Relaxed surfaces of BiTaSrCaO6 (R3)

Miller indices refer to the conventional cell with roughly a = 5.8 Å, c = 15.0 Å. A slab's termination, or an adsorbate's site, needn't be the most stable one. Unless it was free, the lattice is the bulk crystal's, which may come from another functional.

A (01-12) slab (3 Bi, 3 Ca, 18 O, 3 Sr and 3 Ta atoms), relaxed in r2SCAN with the first 10 atoms held:
30
Lattice="5.7898 0 0 0 6.0051 0 0 0 26.3033" pbc="T T F"
O 4.82 5.342 11.865
O 4.129 2.532 12.022
Ca 2.895 0.478 12.122
Ta 0 3.617 12.214
O 1.216 2.103 12.662
O 1.567 4.766 12.725
Bi 2.895 3.192 13.941
Sr 0 0.399 14.081
O 5.193 3.831 14.12
O 3.34 0.913 14.438
O 1.915 1.878 7.42
Ca 0.147 3.229 7.865
O 1.515 5.099 8.116
Ta 2.859 0.518 8.238
O 4.511 1.58 8.411
O 4.245 4.929 8.474
Bi 5.747 5.893 9.724
O 2.403 0.862 9.992
Sr 2.966 3.345 9.954
O 0.415 3.671 10.233
O 1.982 2.628 15.997
O 1.132 5.912 16.218
Ca 0.021 3.705 16.316
Ta 3.008 0.826 16.394
O 3.998 5.231 16.725
O 4.481 1.959 16.866
Bi 0.304 0.312 18.188
Sr 2.897 3.539 18.182
O 2.338 1.056 18.3
O 0.629 4.293 18.502

A (0001) slab (3 Bi, 3 Ca, 18 O, 3 Sr and 3 Ta atoms), relaxed in r2SCAN with the first 10 atoms held:
30
Lattice="5.7898 0 0 -2.8949 5.0141 0 0 0 29.3419" pbc="T T F"
Sr 0 3.343 12.689
O 4.111 0.456 13.314
O 1.234 1.226 13.314
O 3.34 3.332 13.314
Ta 2.895 1.671 14.323
Bi 0 0 14.931
O 2.298 0.207 15.562
O 4.462 1.887 15.562
O 1.925 2.921 15.562
Ca 0 3.343 16.653
Sr 0 0 8.225
O 1.185 2.118 8.32
O -1.653 2.929 8.32
O 0.468 4.981 8.32
Ta 0 3.343 9.316
Bi 2.895 1.671 9.689
O -0.526 1.828 10.534
O 1.575 3.645 10.534
O -1.049 4.555 10.534
Ca 0 0 11.659
Sr 2.895 1.671 17.613
O 0.44 1.656 18.389
O -1.68 3.805 18.389
O 1.241 4.567 18.389
Ta 0 0 19.485
Bi 0 3.343 19.848
O 1.603 0.251 20.617
O 4.771 1.263 20.617
O 2.31 3.5 20.617
Ca 2.895 1.671 21.515

A (11-20) slab (4 Bi, 4 Ca, 24 O, 4 Sr and 4 Ta atoms), relaxed in r2SCAN with the first 16 atoms held:
40
Lattice="6.0051 0 0 0.4229 8.3309 0 0 0 26.6467" pbc="T T F"
O 3.831 4.33 11.326
Ta 3.617 2.424 11.923
Sr 0.399 4.291 11.923
Ca 3.692 6.498 11.923
Bi 6.406 8.316 11.923
O 3.704 0.482 12.368
O 2.103 2.872 13.139
O 5.745 6.398 13.157
O 4.766 2.935 13.49
O 2.551 6.241 13.848
O 0.617 0.165 14.221
Sr 3.19 0.126 14.818
Ca 0.478 2.332 14.818
Bi 3.192 4.151 14.818
Ta 0.826 6.589 14.818
O 0.913 4.648 15.263
O 4.263 2.529 8.127
O 2.702 6.617 8.141
O 0.045 -0.001 8.341
Ca 0.32 2.289 8.882
Sr 3.645 0.216 8.952
Bi 3.316 4.078 9.105
Ta 1.122 6.713 9.092
O 0.821 4.745 9.227
O 2.422 2.33 10.284
O 5.426 6.982 10.413
O 2.079 7.273 10.626
O 5.29 2.083 10.88
O 2.527 2.169 15.947
O 5.347 7.094 16.01
O 1.989 7.059 16.429
O 5.463 2.483 17.096
O 3.449 4.383 17.074
Ta 3.586 2.336 17.555
Ca 3.847 6.464 17.731
O 3.815 0.426 17.826
Sr 0.909 4.279 17.838
Bi 0.453 8.11 17.753
O 5.943 6.352 18.662
O 2.559 2.773 18.984

A (10-14) slab (4 Bi, 4 Ca, 24 O, 4 Sr and 4 Ta atoms), relaxed in r2SCAN with the first 16 atoms held:
40
Lattice="5.7898 0 0 0 8.3416 0 0 0 27.0531" pbc="T T F"
O 0.445 0.365 11.635
O 5.193 4.214 11.703
Ta 0 2.3 11.82
Ca 0 6.372 11.952
Sr 2.895 8.324 12.131
Bi 2.895 4.003 12.333
O 4.129 2.053 12.895
O 1.925 6.058 13.079
O 1.216 2.671 13.356
O 4.462 6.887 13.697
O 3.34 4.384 14.634
O 2.298 8.233 14.702
Ta 2.895 6.318 14.819
Ca 2.895 2.049 14.951
Sr 0 4.001 15.129
Bi 0 8.021 15.331
O 4.609 6.834 7.901
O 2.304 0.07 8.57
O 2.965 4.671 8.598
Ta 3.066 6.556 8.92
Ca 2.881 2.328 8.961
Sr 5.685 4.411 9.287
Bi 0.165 8.276 9.303
O 1.14 6.416 9.819
O 4.73 2.1 10.011
O 1.451 2.776 10.518
O 4.004 6.799 10.49
O 4.993 1.733 15.822
O 1.235 6.016 15.818
O 4.07 6.674 16.344
O 1.695 2.788 16.742
O 0.433 8.306 17.466
O 5.019 3.805 17.574
Ta 5.625 1.957 17.816
Ca 5.789 5.888 17.862
Sr 2.669 7.877 18.177
O 4.071 1.4 18.643
Bi 2.643 3.537 18.563
O 1.966 5.598 18.732
O 1.036 2.149 19.249
